Relaxed crystal structures

ZnSn2SiO5 (I4mm), relaxed in r2SCAN+rVV10:
{"group": "I4mm", "cell": {"a": 5.154, "c": 8.682}, "sites": [["Zn", "2a", 0, 0, 0], ["Sn", "4b", 0, 0.5, 0.2163], ["Si", "2a", 0, 0, 0.4988], ["O", "2a", 0, 0, 0.3133], ["O", "8c", 0.2317, 0.2317, 0.5662]]}

ZnSn2SiO5 (P21), relaxed in r2SCAN+rVV10:
{"group": "P2_1", "cell": {"a": 6.868, "b": 4.976, "c": 8.177, "beta": 87.74}, "sites": [["Zn", "2a", 0.017, 0.501, 0.1873], ["Sn", "2a", 0.5196, 0.5048, 0.2678], ["Sn", "2a", 0.8546, 0.9938, 0.4038], ["Si", "2a", 0.2607, 0.0088, 0.1075], ["O", "2a", 0.2698, 0.3338, 0.1405], ["O", "2a", 0.2368, 0.9535, 0.9105], ["O", "2a", 0.0619, 0.8914, 0.2012], ["O", "2a", 0.4545, 0.8688, 0.1682], ["O", "2a", 0.9574, 0.3854, 0.4136]]}

ZnSn2SiO5 (P21), relaxed in r2SCAN+rVV10:
{"group": "P2_1", "cell": {"a": 4.788, "b": 5.098, "c": 11.312, "beta": 96.19}, "sites": [["Zn", "2a", 0.2503, 0, -0.0023], ["Si", "2a", 0.2941, 0.4963, 0.1571], ["O", "2a", 0.455, 0.7006, 0.0772], ["O", "2a", 0.0829, 0.3002, 0.0761], ["O", "2a", 0.5321, 0.3174, 0.2346], ["O", "2a", 0.099, 0.6578, 0.2435], ["Sn", "2a", 0.2805, 0.0051, 0.3409], ["Sn", "2a", 0.8293, 0.4764, 0.3719], ["O", "2a", 0.3538, 0.3294, 0.6205]]}

ZnSn2SiO5 (P-1), relaxed in r2SCAN+rVV10:
{"group": "P-1", "cell": {"a": 5.108, "b": 8.69, "c": 7.808, "alpha": 116.51, "beta": 105.76, "gamma": 72.26}, "sites": [["Zn", "2i", 0.5295, 0.6662, 0.094], ["Sn", "2i", 0.1962, 0.5361, 0.324], ["Sn", "2i", 0.3739, 0.1206, 0.3301], ["Si", "2i", 0.9244, 0.8452, 0.1013], ["O", "2i", 0.9162, 0.6977, 0.1765], ["O", "2i", 0.2408, 0.8798, 0.1545], ["O", "2i", 0.7185, 0.0278, 0.2006], ["O", "2i", 0.1614, 0.248, 0.1364], ["O", "2i", 0.4956, 0.4962, 0.1788]]}

ZnSn2SiO5 (P1), relaxed in r2SCAN+rVV10:
{"group": "P1", "cell": {"a": 5.299, "b": 4.95, "c": 41.238, "alpha": 89.81, "beta": 94.08, "gamma": 89.8}, "sites": [["Zn", "1a", 0.203, 0, 0], ["Zn", "1a", 0.8357, 0.5032, 0.003], ["Zn", "1a", 0.1658, 0.0049, 0.9226], ["Zn", "1a", 0.7946, 0.5069, 0.9203], ["Zn", "1a", 0.1201, 0.0083, 0.84], ["Zn", "1a", 0.7534, 0.5084, 0.843], ["Zn", "1a", 0.0882, -0.0122, 0.76], ["Zn", "1a", 0.6677, 0.5186, 0.7601], ["Si", "1a", 0.69, 0.0119, 0.9611], ["Si", "1a", 0.2714, 0.5118, 0.8813], ["Si", "1a", 0.603, 0.0156, 0.8017], ["Si", "1a", 0.1584, 0.4859, 0.7165], ["Si", "1a", 0.3647, 0.4785, 0.0415], ["Si", "1a", 0.2616, -0.0162, 0.0797], ["Si", "1a", 0.779, -0.0488, 0.1192], ["Si", "1a", 0.9208, 0.4462, 0.1593], ["Sn", "1a", 0.4414, 0.1416, 0.1855], ["Sn", "1a", -0.0073, 0.1989, 0.2414], ["Sn", "1a", 0.472, 0.6821, 0.2519], ["Sn", "1a", 0.0061, 0.6556, 0.3116], ["Sn", "1a", 0.4917, 0.1705, 0.3159], ["Sn", "1a", -0.0059, 0.1835, 0.3787], ["Sn", "1a", 0.4906, 0.6527, 0.3773], ["Sn", "1a", 0.0179, 0.6605, 0.4434], ["Sn", "1a", 0.5174, 0.1912, 0.4429], ["Sn", "1a", 0.0571, 0.1809, 0.508], ["Sn", "1a", 0.5539, 0.65, 0.5084], ["Sn", "1a", 0.0977, 0.6569, 0.5726], ["Sn", "1a", 0.6012, 0.1867, 0.574], ["Sn", "1a", 0.1825, 0.1826, 0.6395], ["Sn", "1a", 0.6557, 0.6579, 0.6361], ["Sn", "1a", 0.6841, 0.1072, 0.6996], ["O", "1a", 0.3905, 0.9318, 0.9618], ["O", "1a", 0.7278, 0.3376, 0.9609], ["O", "1a", 0.851, 0.8918, 0.9931], ["O", "1a", 0.8115, 0.8949, 0.9286], ["O", "1a", 0.5712, 0.4345, 0.8814], ["O", "1a", 0.231, 0.8387, 0.8812], ["O", "1a", 0.1473, 0.3927, 0.9134], ["O", "1a", 0.114, 0.3965, 0.8487], ["O", "1a", 0.3004, 0.9449, 0.8006], ["O", "1a", 0.6438, 0.3409, 0.8019], ["O", "1a", 0.7589, 0.8965, 0.8341], ["O", "1a", 0.7286, 0.8907, 0.7698], ["O", "1a", 0.4363, 0.3528, 0.7276], ["O", "1a", 0.1708, 0.8059, 0.7215], ["O", "1a", -0.0367, 0.3437, 0.7415], ["O", "1a", 0.0275, 0.3845, 0.681], ["O", "1a", 0.1946, 0.3854, 0.009], ["O", "1a", 0.6578, 0.4424, 0.0395], ["O", "1a", 0.2762, 0.8068, 0.0453], ["O", "1a", 0.2688, 0.3024, 0.0718], ["O", "1a", 0.5023, 0.8798, 0.1024], ["O", "1a", -0.0027, 0.9135, 0.0943], ["O", "1a", 0.7578, 0.2565, 0.1327], ["O", "1a", 0.8439, 0.7573, 0.1503], ["O", "1a", 0.216, 0.3953, 0.1571], ["O", "1a", 0.8004, 0.3709, 0.1943], ["O", "1a", 0.3135, 0.3767, 0.2239], ["O", "1a", 0.2856, 0.4464, 0.2865], ["O", "1a", 0.7937, 0.4679, 0.2707], ["O", "1a", 0.2551, 0.376, 0.3483], ["O", "1a", 0.7537, 0.4335, 0.3425], ["O", "1a", 0.246, 0.4302, 0.4112], ["O", "1a", 0.7462, 0.4267, 0.4095], ["O", "1a", 0.2878, 0.4215, 0.4755], ["O", "1a", 0.7869, 0.4194, 0.4755], ["O", "1a", 0.3212, 0.4121, 0.5397], ["O", "1a", 0.8226, 0.4141, 0.5415], ["O", "1a", 0.3817, 0.4515, 0.603], ["O", "1a", -0.1085, 0.4128, 0.6082], ["O", "1a", 0.516, 0.3507, 0.6627]]}

Zn2SiO4 (Pmn21), no spin, relaxed in r2SCAN+rVV10:
{"group": "Pmn2_1", "cell": {"a": 6.637, "b": 5.147, "c": 5.052}, "sites": [["Zn", "4b", 0.2486, 0.3155, 0.995], ["Si", "2a", 0, 0.8151, -0.0032], ["O", "4b", 0.201, 0.6768, 0.8761], ["O", "2a", 0, 0.1237, 0.9256], ["O", "2a", 0, 0.7681, 0.3165]]}

ZnSn2SiO5 (P21/c), relaxed in r2SCAN+rVV10:
{"group": "P2_1/c", "cell": {"a": 5.303, "b": 4.899, "c": 23.096, "beta": 77.22}, "sites": [["Zn", "4e", 0.204, 0.3453, 0.7481], ["Si", "4e", 0.2316, 0.8504, 0.8266], ["O", "4e", 0.5322, 0.7947, 0.819], ["O", "4e", 0.1093, 0.7136, 0.7753], ["O", "4e", 0.0783, 0.7249, 0.8923], ["O", "4e", 0.1596, 0.1785, 0.829], ["Sn", "4e", 0.8576, 0.3546, 0.8943], ["Sn", "4e", 0.2673, 0.8648, 0.9611], ["O", "4e", 0.0341, 0.2187, 0.9637]]}

ZnSn2SiO5 (P21/c), relaxed in r2SCAN+rVV10:
{"group": "P2_1/c", "cell": {"a": 5.165, "b": 4.98, "c": 21.81, "beta": 98.57}, "sites": [["Zn", "4e", 0.7367, -0.123, 0.7575], ["Si", "4e", 0.7937, 0.4165, 0.8263], ["O", "4e", 1.001, 0.5301, 0.7848], ["O", "4e", 0.5743, 0.211, 0.7922], ["O", "4e", 0.9258, 0.2469, 0.8891], ["O", "4e", 0.6572, 0.6971, 0.8441], ["Sn", "4e", 0.6272, -0.043, 0.9153], ["Sn", "4e", 0.2042, 0.4723, 0.9502], ["O", "4e", 1.0981, 0.2737, 0.027]]}

ZnSn2SiO5 (P-1), relaxed in r2SCAN+rVV10:
{"group": "P-1", "cell": {"a": 4.95, "b": 5.088, "c": 12.953, "alpha": 100.54, "beta": 83.46, "gamma": 119.43}, "sites": [["Zn", "2i", -0.024, 0.1729, 0.7833], ["Si", "2i", 0.6904, 0.479, 0.7391], ["Sn", "2i", 0.3481, 0.7353, 0.6045], ["Sn", "2i", 0.1905, 0.8399, 0.9353], ["O", "2i", 0.768, 0.4873, 0.8571], ["O", "2i", 0.0448, 0.1507, 0.9202], ["O", "2i", -0.022, 0.7765, 0.6911], ["O", "2i", 0.3728, 0.483, 0.7174], ["O", "2i", 0.6841, 0.1591, 0.679]]}

ZnSn2SiO5 (P21), relaxed in r2SCAN+rVV10:
{"group": "P2_1", "cell": {"a": 5.401, "b": 4.881, "c": 10.288, "beta": 84.24}, "sites": [["Zn", "2a", 0.1965, 0, 0.0091], ["Si", "2a", 0.6577, 0.9977, 0.1677], ["Sn", "2a", 0.2587, 0.5147, 0.2406], ["Sn", "2a", 0.7514, 0.313, 0.4627], ["O", "2a", 0.7504, 0.054, 0.3066], ["O", "2a", 0.38, 0.1333, 0.1551], ["O", "2a", 0.6137, 0.6698, 0.1418], ["O", "2a", 0.8492, 0.1182, 0.0466], ["O", "2a", 0.4215, 0.4959, 0.4147]]}

ZnSn2SiO5 (P212121), relaxed in r2SCAN+rVV10:
{"group": "P2_12_12_1", "cell": {"a": 5.388, "b": 4.922, "c": 20.799}, "sites": [["Zn", "4a", 0.6075, 0.0638, 0.006], ["Si", "4a", 0.0973, 0.9597, 0.0879], ["Sn", "4a", 0.71, 0.487, 0.1214], ["Sn", "4a", 0.2426, 0.2769, 0.2313], ["O", "4a", 0.2123, 0.006, 0.1574], ["O", "4a", 0.814, 0.0932, 0.0837], ["O", "4a", 0.0509, 0.636, 0.073], ["O", "4a", 0.2571, 0.0956, 0.0297], ["O", "4a", 0.9044, 0.4655, 0.2068]]}

ZnSn2SiO5 (P21/c), relaxed in r2SCAN+rVV10:
{"group": "P2_1/c", "cell": {"a": 4.955, "b": 15.15, "c": 8.41, "beta": 124.52}, "sites": [["Zn", "4e", 0.2078, 0.1746, 0.3813], ["Sn", "4e", 0.1518, 0.5554, 0.8728], ["Sn", "4e", 0.4189, 0.1017, 0.1037], ["Si", "4e", 0.3045, 0.7081, 0.6291], ["O", "4e", 0.028, 0.1724, 0.067], ["O", "4e", 0.2286, 0.6901, 0.1677], ["O", "4e", 0.3861, 0.0607, 0.3573], ["O", "4e", 0.4109, 0.6451, 0.8137], ["O", "4e", 0.4061, 0.2113, 0.9065]]}
